Relaxed surfaces of TlRbGa2Te3 (P2/m)

Miller indices refer to the conventional cell with roughly a = 8.6 Å, b = 13.2 Å, c = 8.9 Å, beta = 104.6°. A slab's termination, or an adsorbate's site, needn't be the most stable one. Unless it was free, the lattice is the bulk crystal's, which may come from another functional.

A (001) slab (16 Ga, 8 Rb, 24 Te and 8 Tl atoms), relaxed in r2SCAN+rVV10 with the first 30 atoms held:
56
Lattice="8.6147 0 0 0 13.097 0 0 0 33.0148" pbc="T T F"
Tl 4.307 0 12.229
Tl 0 6.549 12.229
Ga 5.473 4.26 12.564
Ga 5.473 8.837 12.564
Ga 0.078 2.143 13.422
Ga 0.078 10.954 13.422
Te 5.728 6.549 13.992
Te 1.608 4.237 14.105
Te 1.608 8.86 14.105
Te 1.402 0 14.288
Te 6.159 2.282 14.252
Te 6.159 10.815 14.252
Tl 7.538 0 16.507
Rb 3.23 2.158 16.507
Rb 7.538 4.651 16.507
Tl 3.23 6.549 16.507
Rb 7.538 8.446 16.507
Rb 3.23 10.939 16.507
Te 5.058 0 18.727
Te 0.302 2.282 18.763
Te 0.302 10.815 18.763
Te 4.852 4.237 18.91
Te 4.852 8.86 18.91
Te 0.732 6.549 19.023
Ga 6.383 2.143 19.593
Ga 6.383 10.954 19.593
Ga 0.988 4.26 20.451
Ga 0.988 8.837 20.451
Tl 2.153 0 20.786
Tl 6.461 6.549 20.786
Rb 5.218 11.112 8.235
Rb 0.857 5.041 8.276
Tl 5.531 6.518 8.831
Te 7.395 0.047 9.915
Te 2.475 2.401 10.097
Te 2.402 10.72 10.164
Te 6.902 4.061 10.352
Te 7.039 8.909 10.385
Te 2.941 6.584 10.556
Ga 0.04 2.067 11.021
Ga 8.568 11.085 11.025
Ga 3.153 4.219 11.9
Ga 3.151 8.924 11.919
Ga 3.311 4.346 21.084
Ga 3.303 8.781 21.087
Ga 6.573 2.159 21.987
Ga 6.479 10.814 21.987
Te 3.459 6.554 22.512
Te 8.159 4.149 22.704
Te 8.206 8.977 22.688
Te 4.143 2.601 22.962
Te 4.055 10.515 22.999
Te 7.616 13.034 23.051
Rb 6.282 6.683 24.51
Tl 4.93 13.057 24.606
Rb 1.319 1.843 24.772

A (131) slab (32 Ga, 16 Rb, 48 Te and 16 Tl atoms), relaxed in r2SCAN+rVV10 with the first 56 atoms held:
112
Lattice="13.7549 0 0 6.4787 20.7377 0 0 0 27.4658" pbc="T T F"
Ga 17.566 13.844 11.335
Ga 12.808 10.426 11.389
Ga 4.076 0.153 11.499
Ga 6.063 3.564 11.451
Te 6.387 13.227 11.808
Te 9.835 16.924 11.778
Rb 16.728 19.878 11.819
Te 3.563 2.758 11.928
Te 13.673 6.384 11.917
Te 9.926 2.67 11.999
Tl 3.239 6.233 12.04
Tl 10.117 6.233 12.04
Rb 6.612 9.673 12.021
Tl 6.479 16.602 12.04
Tl 13.356 16.602 12.04
Te 13.131 20.303 12.008
Rb 13.622 2.793 12.06
Te 10.308 9.796 12.082
Te 13.581 12.901 12.073
Te 6.561 6.082 12.164
Te 16.67 9.709 12.153
Rb 9.984 13.326 12.262
Te 16.877 16.28 12.303
Te 6.571 19.977 12.273
Ga 14.171 8.902 12.63
Ga 16.157 12.313 12.582
Ga 7.426 2.04 12.692
Ga 9.147 19.36 12.746
Ga 10.821 9.689 14.72
Ga 6.063 6.271 14.774
Ga 19.552 20.146 14.836
Ga 17.566 16.735 14.884
Te 13.397 9.072 15.192
Te 16.846 12.769 15.163
Rb 9.984 15.723 15.204
Te 6.928 2.229 15.302
Te 17.052 19.34 15.313
Tl 3.372 2.078 15.425
Tl 10.25 2.078 15.425
Rb 13.622 5.518 15.406
Tl 6.612 12.447 15.425
Tl 13.489 12.447 15.425
Te 6.387 16.147 15.392
Te 9.66 19.253 15.384
Rb 13.356 19.375 15.445
Te 13.571 1.927 15.548
Te 3.563 5.641 15.467
Te 9.926 5.553 15.538
Te 6.837 8.746 15.458
Rb 3.239 9.17 15.647
Te 10.132 12.124 15.688
Te 13.581 15.821 15.658
Ga 7.426 4.747 16.015
Ga 9.413 8.158 15.967
Ga 16.157 15.204 16.131
Ga 7.16 18.623 16.077
Rb 3.361 2.963 8.233
Te 10.267 0.225 8.376
Rb 13.168 13.619 8.419
Te 6.437 16.832 8.406
Rb 6.665 6.729 8.494
Te 10.334 6.721 8.465
Te 6.503 10.249 8.496
Ga 5.579 14.387 8.512
Te 13.513 3.616 8.557
Rb 16.596 17.393 8.561
Tl 13.372 20.461 8.631
Ga 10.969 4.182 8.694
Ga 12.762 7.579 8.749
Te 9.482 13.54 8.683
Ga 8.943 16.106 8.667
Te 3.147 6.512 8.799
Tl 16.805 9.955 8.836
Tl 9.703 10.127 8.757
Te 13.219 10.115 8.778
Te 16.825 13.832 8.764
Te 6.895 3.191 8.925
Te 13.099 17.098 8.862
Te 9.93 20.206 8.994
Tl 19.978 20.703 8.952
Ga 7.043 12.639 9.227
Ga 14.46 5.99 9.282
Ga 10.643 17.71 9.284
Ga 9.407 2.446 9.398
Ga 4.082 5.865 18.068
Ga 12.784 2.321 18.184
Ga 9.324 11.339 18.182
Ga 12.925 16.409 18.239
Te 6.594 5.12 18.54
Tl 13.745 8.346 18.514
Te 10.038 8.843 18.471
Te 6.869 11.95 18.604
Tl 16.918 19.094 18.63
Ga 0.727 0.732 18.717
Te 10.342 1.799 18.666
Te 16.898 15.216 18.701
Te 6.749 18.933 18.687
Tl 10.265 18.922 18.709
Ga 2.52 4.129 18.771
Tl 6.596 8.588 18.835
Ga 11.025 12.942 18.799
Te 10.486 15.509 18.783
Te 13.731 4.695 18.909
Rb 17.127 11.656 18.905
Te 3.155 1.59 19
Rb 6.824 1.582 18.972
Ga 14.389 14.661 18.954
Rb 6.799 15.429 19.047
Te 13.464 18.8 18.97
Te 3.223 8.086 19.09
Te 13.531 12.216 19.06
Rb 10.129 5.348 19.233

A (001) slab (16 Ga, 8 Rb, 24 Te and 8 Tl atoms), relaxed in r2SCAN+rVV10 with the first 21 atoms held:
56
Lattice="8.6147 0 0 0 13.097 0 0 0 30.7957" pbc="T T F"
Tl 4.307 0 12.229
Tl 0 6.549 12.229
Ga 5.473 4.26 12.564
Ga 5.473 8.837 12.564
Ga 0.078 2.143 13.422
Ga 0.078 10.954 13.422
Te 5.728 6.549 13.992
Te 1.608 4.237 14.105
Te 1.608 8.86 14.105
Te 1.402 0 14.288
Te 6.159 2.282 14.252
Te 6.159 10.815 14.252
Tl 7.538 0 16.507
Rb 3.23 2.158 16.507
Rb 7.538 4.651 16.507
Tl 3.23 6.549 16.507
Rb 7.538 8.446 16.507
Rb 3.23 10.939 16.507
Te 5.058 0 18.727
Te 0.302 2.282 18.763
Te 0.302 10.815 18.763
Rb 5.249 2.308 7.905
Rb 0.981 4.488 7.886
Rb 0.981 8.609 7.886
Rb 5.249 10.789 7.905
Tl 1.561 0 8.048
Tl 5.517 6.549 8.636
Te 7.5 0 9.666
Te 2.519 2.295 10.159
Te 2.519 10.802 10.159
Te 7 4.2 10.319
Te 7 8.897 10.319
Te 2.82 6.549 10.378
Ga 8.581 2.096 11.006
Ga 8.581 11.001 11.006
Ga 3.139 4.289 11.909
Ga 3.139 8.808 11.909
Te 4.951 4.358 18.872
Te 0.698 6.549 18.881
Te 4.951 8.739 18.872
Ga 6.374 2.175 19.578
Ga 6.374 10.922 19.578
Ga 1.02 4.322 20.333
Ga 1.02 8.775 20.333
Ga 3.354 4.212 21.01
Ga 3.354 8.885 21.01
Tl 2.171 0 21.149
Ga 6.405 2.018 21.977
Tl 6.445 6.549 22.009
Ga 6.405 11.079 21.977
Te 3.664 6.549 22.382
Te 8.031 4.226 22.5
Te 8.031 8.871 22.5
Te 3.978 2.437 22.815
Te 3.978 10.66 22.815
Te 7.717 0 23.02

A (10-1) slab (16 Ga, 8 Rb, 24 Te and 8 Tl atoms), relaxed in r2SCAN+rVV10 with the first 28 atoms held:
56
Lattice="10.7223 0 0 0 13.097 0 0 0 27.5984" pbc="T T F"
Ga 0.999 2.143 11.459
Ga 0.999 10.954 11.459
Te 2.489 0 11.994
Te 8.256 4.237 11.963
Te 8.256 8.86 11.963
Rb 5.361 2.158 12.116
Tl 0 6.549 12.116
Tl 5.361 6.549 12.116
Rb 5.361 10.939 12.116
Te 8.234 0 12.238
Te 2.466 4.237 12.269
Te 2.466 8.86 12.269
Ga 9.723 2.143 12.773
Ga 9.723 10.954 12.773
Ga 1.626 4.26 14.825
Ga 1.626 8.837 14.825
Te 10.587 2.282 15.295
Te 10.587 10.815 15.295
Te 0.332 6.549 15.482
Tl 2.595 0 15.554
Tl 7.957 0 15.554
Rb 7.957 4.651 15.554
Te 4.858 6.549 15.626
Rb 7.957 8.446 15.554
Te 5.326 2.282 15.812
Te 5.326 10.815 15.812
Ga 3.565 4.26 16.282
Ga 3.565 8.837 16.282
Te 5.487 2.199 8.465
Rb 2.771 4.475 8.479
Rb 2.771 8.622 8.479
Te 5.487 10.898 8.465
Te 5.659 6.549 8.642
Ga 6.965 4.233 8.695
Te 10.516 6.549 8.748
Ga 6.965 8.864 8.695
Tl 2.953 0 8.755
Tl 8.112 0 8.827
Te 0.118 2.254 8.954
Te 0.118 10.843 8.954
Ga 9.263 4.314 9.427
Ga 9.263 8.783 9.427
Ga 6.456 2.25 18.367
Ga 6.456 10.847 18.367
Tl 10.484 6.549 18.678
Te 2.729 4.294 18.81
Te 2.729 8.803 18.81
Te 7.744 0 18.896
Ga 4.137 2.113 18.986
Rb 10.572 2.2 19.006
Rb 10.572 10.897 19.006
Ga 4.137 10.984 18.986
Te 7.82 4.304 19.065
Tl 5.412 6.549 19.067
Te 7.82 8.793 19.065
Te 2.639 0 19.295

A (110) slab (16 Ga, 8 Rb, 24 Te and 8 Tl atoms), relaxed in r2SCAN+rVV10 with the first 20 atoms held:
56
Lattice="8.8244 0 0 2.103 15.5346 0 0 0 29.9865" pbc="T T F"
Ga 7.686 2.004 12.315
Ga 1.138 1.609 12.933
Te 2.414 6.795 12.996
Te 3.758 14.533 13.042
Ga 9.916 9.045 13.724
Rb 5.464 11.469 13.833
Rb 4.412 3.921 13.973
Te 6.263 0.909 14.29
Te 7.398 8.555 14.535
Tl 8.824 5.521 14.993
Tl 9.876 13.288 14.993
Te 1.427 2.487 15.451
Te 2.562 10.133 15.696
Rb 4.412 7.121 16.014
Rb 5.464 15.107 16.154
Ga 7.733 1.997 16.262
Te 7.169 12.044 16.945
Te 6.41 4.247 16.99
Ga 7.686 9.433 17.053
Ga 9.963 9.038 17.672
Tl 1.27 1.583 8.421
Rb 6.034 10.849 8.448
Te 3.964 7.254 8.571
Te 4.975 14.394 8.75
Rb 5.377 3.98 8.942
Ga 1.747 6.957 9.751
Te 8.695 8.765 9.776
Te 7.223 0.91 9.906
Ga 3.458 13.389 10.557
Ga 9.972 14.007 10.618
Te 3.509 10.813 10.904
Te 2.599 2.906 11.125
Ga 1.091 5.125 11.18
Tl 5.429 7.826 11.391
Tl 6.485 15.439 11.39
Ga 9.824 10.28 11.633
Te 8.24 12.476 11.731
Te 7.404 4.646 11.924
Te 1.479 6.399 18.099
Te 2.571 14.024 18.179
Ga 7.783 0.667 18.276
Tl 3.396 3.224 18.483
Tl 4.409 11.108 18.678
Te 6.229 8.225 18.889
Ga 7.851 6.211 18.987
Te 5.272 0.163 19.058
Ga 9.695 12.455 19.393
Ga 7.377 13.057 19.517
Ga 6.97 4.151 19.801
Te 8.827 2.317 20.116
Te 1.616 10.08 20.068
Rb 3.568 7.227 21.108
Rb 4.447 15.422 21.193
Te 4.898 3.835 21.301
Te 5.792 12.201 21.279
Tl 6.41 1.081 21.941

A (111) slab (24 Ga, 12 Rb, 36 Te and 12 Tl atoms), relaxed in r2SCAN+rVV10 with the first 38 atoms held:
84
Lattice="13.7549 0 0 6.7445 14.1512 0 0 0 30.7808" pbc="T T F"
Ga 9.413 10.85 12.211
Te 10.101 8.248 12.526
Te 6.928 1.089 12.73
Tl 3.372 1.015 12.91
Tl 10.25 1.015 12.91
Tl 6.745 8.091 12.91
Tl 13.622 8.091 12.91
Te 13.571 0.941 13.091
Te 17.143 7.933 13.295
Ga 4.076 5.331 13.61
Ga 6.063 12.54 13.669
Te 6.652 5.016 14.32
Te 17.318 12.06 14.474
Te 9.926 12.017 14.578
Rb 13.622 12.154 14.573
Te 13.847 4.856 14.71
Rb 10.25 5.319 14.672
Ga 13.073 2.355 15.292
Ga 17.831 9.568 15.344
Ga 2.668 4.583 15.437
Ga 7.426 11.796 15.488
Rb 10.25 8.832 16.109
Te 6.652 9.295 16.071
Rb 6.877 1.997 16.208
Te 10.574 2.134 16.203
Te 3.181 2.091 16.307
Te 13.847 9.135 16.461
Ga 14.436 1.611 17.111
Ga 16.423 8.82 17.171
Te 3.357 6.218 17.486
Te 6.928 13.21 17.69
Tl 6.877 6.061 17.871
Tl 13.755 6.061 17.871
Tl 10.25 13.136 17.871
Tl 17.127 13.136 17.871
Te 13.571 13.062 18.051
Te 10.398 5.903 18.255
Ga 11.087 3.301 18.57
Te 5.9 3.038 7.989
Tl 2.869 2.783 8.423
Te 10.496 9.919 8.357
Tl 7.37 9.8 8.48
Ga 5.83 0.738 9.245
Rb 17.177 7.31 9.515
Te 10.158 13.943 9.497
Rb 20.252 14.137 9.511
Te 6.96 6.782 9.626
Ga 11.229 7.763 9.627
Te 13.71 7.264 9.798
Te 16.789 14.071 9.864
Ga 6.022 4.324 10.326
Ga 9.431 6.41 10.443
Ga 10.912 11.521 10.432
Ga 14.344 13.813 10.508
Te 13.472 11.378 10.994
Rb 13.533 4.043 11.214
Rb 16.952 10.827 11.155
Te 3.498 4.246 11.252
Te 9.884 4.021 11.366
Te 6.857 11.188 11.482
Ga 7.405 3.619 12.17
Ga 13.162 10.515 18.614
Te 13.67 2.986 19.259
Te 10.614 10.087 19.418
Te 16.942 9.985 19.501
Rb 3.507 3.293 19.62
Rb 6.86 10.097 19.561
Te 7.082 2.752 19.67
Ga 6.251 0.318 20.288
Ga 9.689 2.526 20.386
Ga 11.165 7.687 20.355
Ga 14.467 9.758 20.466
Te 3.804 0.051 21.075
Te 6.858 6.861 21.076
Ga 9.381 6.322 21.172
Te 13.611 7.336 21.152
Rb 0.205 0.138 21.29
Te 10.345 0.105 21.264
Rb 3.35 6.992 21.284
Ga 14.719 13.359 21.53
Te 9.97 4.149 22.47
Tl 11.041 11.294 22.462
Tl 6.799 3.989 22.653
Te 14.315 11.129 22.732

A (010) slab (8 Ga, 4 Rb, 12 Te and 4 Tl atoms), relaxed in r2SCAN+rVV10 with the first 14 atoms held:
28
Lattice="8.6147 0 0 -2.1541 8.5574 0 0 0 28.997" pbc="T T F"
Te 6.159 2.023 12.216
Te 0.302 6.534 12.216
Rb 3.23 4.279 12.341
Ga 0.078 1.193 12.356
Ga 6.383 7.364 12.356
Tl 4.307 0 14.499
Te 1.402 2.06 14.499
Tl -1.077 4.279 14.499
Te 5.058 6.498 14.499
Ga 0.078 1.193 16.641
Ga 6.383 7.364 16.641
Rb 3.23 4.279 16.656
Te 6.159 2.023 16.781
Te 0.302 6.534 16.781
Te 5.723 1.69 7.888
Tl 3.469 3.679 8.236
Rb -1 4.296 9.504
Ga 5.665 0.393 10.093
Te 1.56 1.775 10.211
Te 4.946 6.709 10.22
Ga 1.188 8.512 10.743
Ga 5.288 0.027 18.265
Te 1.561 1.89 18.7
Te 4.913 6.723 18.751
Ga 0.795 8.159 18.913
Rb -1.012 4.318 19.519
Tl 8.551 0.227 21.068
Te 0.381 7.148 21.2

A (021) slab (32 Ga, 16 Rb, 48 Te and 16 Tl atoms), relaxed in r2SCAN+rVV10 with the first 36 atoms held:
112
Lattice="17.2294 0 0 4.3065 21.5511 0 0 0 26.301" pbc="T T F"
Ga 3.319 12.432 11.536
Ga 11.933 12.432 11.536
Te 11.519 19.915 11.899
Te 20.134 19.915 11.899
Rb 7.538 6.224 12.057
Rb 16.152 6.224 12.057
Te 9.347 9.376 12.079
Te 17.962 9.376 12.079
Ga 8.692 2.25 12.174
Ga 17.307 2.25 12.174
Rb 9.691 16.842 12.264
Rb 18.306 16.842 12.264
Te 8.069 13.67 12.455
Te 16.684 13.67 12.455
Te 6.159 2.994 12.567
Te 14.774 2.994 12.567
Tl 4.307 0 13.151
Tl 12.922 0 13.151
Tl 6.461 10.776 13.151
Tl 15.075 10.776 13.151
Te 6.762 18.557 13.734
Te 15.377 18.557 13.734
Te 4.852 7.881 13.846
Te 13.467 7.881 13.846
Rb 3.23 4.709 14.037
Rb 11.845 4.709 14.037
Ga 4.229 19.301 14.127
Ga 12.843 19.301 14.127
Te 3.574 12.176 14.222
Te 12.189 12.176 14.222
Rb 5.384 15.327 14.244
Rb 13.998 15.327 14.244
Te 1.402 1.636 14.402
Te 10.017 1.636 14.402
Ga 9.602 9.119 14.765
Ga 18.217 9.119 14.765
Tl 17.203 3.962 7.896
Tl 19.1 14.649 8.168
Te 7.119 1.283 8.61
Te 9.013 11.659 8.56
Te 17.678 11.702 8.586
Te 15.693 1.211 8.662
Rb 7.531 8.447 8.69
Rb 9.657 19.643 8.681
Rb 18.183 19.652 8.739
Rb 16.131 8.536 8.786
Te 14.524 5.388 8.93
Te 5.598 5.496 9.05
Te 16.582 16.419 9.101
Te 7.845 16.524 9.116
Ga 6.719 12.355 9.475
Ga 15.332 12.407 9.471
Ga 14.193 3.018 9.929
Ga 5.669 3.059 9.886
Te 6.709 21.401 9.93
Te 15.325 21.43 10.006
Ga 3.349 2.269 10.132
Ga 11.854 2.334 10.138
Te 4.833 10.703 10.087
Te 13.471 10.712 10.071
Ga 6.581 14.626 10.223
Ga 15.201 14.627 10.34
Tl 5.621 18.16 10.597
Ga 8.465 0.411 10.68
Ga 17.138 0.369 10.727
Tl 3.489 7.223 10.741
Tl 14.137 18.17 10.698
Te 1.548 4.075 10.876
Te 10.148 4.111 10.906
Tl 12.05 7.625 10.918
Te 3.997 14.965 10.937
Te 12.669 14.977 10.924
Ga 9.623 11.892 11.118
Ga 18.242 11.868 11.213
Ga 3.294 9.683 15.088
Ga 11.913 9.659 15.183
Te 8.867 6.574 15.377
Te 17.539 6.587 15.364
Tl 9.485 13.926 15.383
Te 11.388 17.44 15.395
Te 19.988 17.476 15.425
Tl 7.399 3.381 15.603
Tl 18.047 14.328 15.56
Ga 13.071 21.14 15.621
Ga 4.398 21.182 15.574
Tl 15.915 3.392 15.704
Ga 6.335 6.924 15.961
Ga 14.955 6.926 16.078
Te 8.065 10.839 16.23
Te 16.702 10.848 16.214
Ga 9.682 19.217 16.163
Ga 18.187 19.282 16.17
Te 6.211 0.121 16.295
Te 14.827 0.15 16.371
Ga 7.343 18.533 16.372
Ga 15.867 18.492 16.415
Ga 6.203 9.144 16.831
Ga 14.817 9.196 16.826
Te 13.691 5.028 17.185
Te 4.954 5.132 17.2
Te 15.937 16.055 17.251
Te 7.012 16.163 17.371
Rb 5.405 13.016 17.515
Rb 3.353 1.899 17.562
Rb 11.879 1.908 17.62
Rb 14.005 13.104 17.611
Te 5.843 20.34 17.639
Te 3.858 9.849 17.715
Te 12.523 9.892 17.741
Te 14.417 20.268 17.691
Tl 2.436 6.902 18.133
Tl 4.333 17.589 18.405

A (11-1) slab (16 Ga, 8 Rb, 24 Te and 8 Tl atoms), relaxed in r2SCAN+rVV10 with the first 20 atoms held:
56
Lattice="10.7223 0 0 -5.1907 14.792 0 0 0 28.0751" pbc="T T F"
Rb 2.766 9.076 11.876
Rb 5.361 1.91 11.997
Ga 9.723 1.592 12.571
Ga -1.626 9.084 12.703
Te 5.397 11.293 12.748
Te 8.256 3.823 12.827
Te 2.466 3.68 13.099
Te 0.135 11.053 13.206
Tl 0 5.798 14.038
Tl 5.361 5.798 14.038
Tl -2.595 13.194 14.038
Tl 2.766 13.194 14.038
Te -0.135 0.543 14.869
Te -2.466 7.916 14.976
Te 2.466 7.774 15.248
Te 5.326 0.303 15.327
Ga 1.626 2.512 15.372
Ga 0.999 10.004 15.504
Rb 5.361 9.686 16.078
Rb 7.957 2.52 16.199
Tl 5.474 9.162 7.872
Tl 8.267 1.648 8.205
Te 5.656 3.555 8.758
Te 3.141 10.987 8.887
Te -2.826 10.89 9.137
Te 0.07 3.486 9.263
Rb 2.825 5.614 9.654
Ga 7.023 5.356 9.841
Rb 0.197 12.669 9.831
Ga -4.071 13.014 9.998
Ga 4.368 12.543 10.484
Ga -1.455 5.13 10.636
Te 2.629 0.172 10.679
Te 5.718 7.461 10.803
Te -0.236 7.401 11.099
Te 2.996 14.743 11.087
Ga 1.006 2.188 11.395
Ga 7.136 9.716 11.421
Ga 3.606 1.93 16.653
Ga -0.966 9.29 16.667
Te 0.295 4.229 17.011
Te 2.504 11.661 16.97
Te 5.018 4.209 17.074
Te -2.462 11.476 17.316
Ga 1.557 6.544 17.507
Ga 1.351 13.961 17.589
Rb 5.394 13.438 18.143
Ga -0.976 13.517 18.079
Ga 3.861 6.276 18.195
Te -0.197 7.993 18.841
Te 2.83 0.782 18.937
Rb 7.909 5.385 18.966
Te 7.892 0.699 19.169
Te 5.389 7.946 19.315
Tl 0.012 2.298 19.616
Tl -2.754 9.613 20.016

A (010) slab (16 Ga, 8 Rb, 24 Te and 8 Tl atoms), relaxed in r2SCAN+rVV10:
56
Lattice="8.6147 0 0 4.3065 17.1148 0 0 0 28.997" pbc="T T F"
Te 5.995 1.477 7.78
Te 9.513 6.849 7.939
Tl 4.325 17.013 7.876
Tl 3.166 4.828 8.293
Rb 5.376 12.744 9.404
Rb 7.421 4.325 9.464
Ga 5.637 0.439 10.066
Ga 9.444 8.081 10.17
Te 7.947 10.271 10.186
Te 11.377 15.279 10.233
Te 1.494 1.856 10.261
Te 4.936 6.826 10.309
Ga 3.298 0.003 10.701
Ga 3.13 8.602 10.853
Te 6.723 15.031 12.033
Rb 9.662 12.761 12.13
Te 6.162 2.051 12.207
Te 4.075 10.676 12.165
Rb 3.241 4.296 12.279
Te 8.852 6.425 12.261
Ga 4.204 15.922 12.347
Ga 8.666 1.192 12.433
Ga 6.595 9.74 12.365
Ga 6.387 7.365 12.511
Tl 7.535 4.26 14.425
Te 11.469 14.967 14.426
Te 1.459 2.108 14.494
Tl 10.739 8.523 14.51
Te 7.92 10.665 14.503
Tl 8.585 17.08 14.487
Te 5.008 6.409 14.571
Tl 5.381 12.817 14.572
Ga 4.233 15.922 16.486
Ga 8.749 1.183 16.632
Ga 6.512 9.75 16.564
Ga 6.358 7.364 16.65
Rb 9.702 12.854 16.718
Te 6.698 14.982 16.736
Te 6.229 2.119 16.832
Te 4.008 10.609 16.79
Rb 3.201 4.204 16.867
Te 8.877 6.474 16.964
Ga 5.284 0.044 18.144
Ga 9.759 8.561 18.296
Te 7.955 10.413 18.736
Te 11.397 15.383 18.688
Te 1.486 1.713 18.811
Te 4.916 6.722 18.764
Ga 7.29 16.638 18.828
Ga 3.483 8.996 18.931
Rb 5.267 12.882 19.533
Rb 7.53 4.187 19.593
Tl 9.627 13.385 20.704
Tl 6.479 8.455 21.121
Te 7.359 15.406 21.058
Te 3.841 10.034 21.217
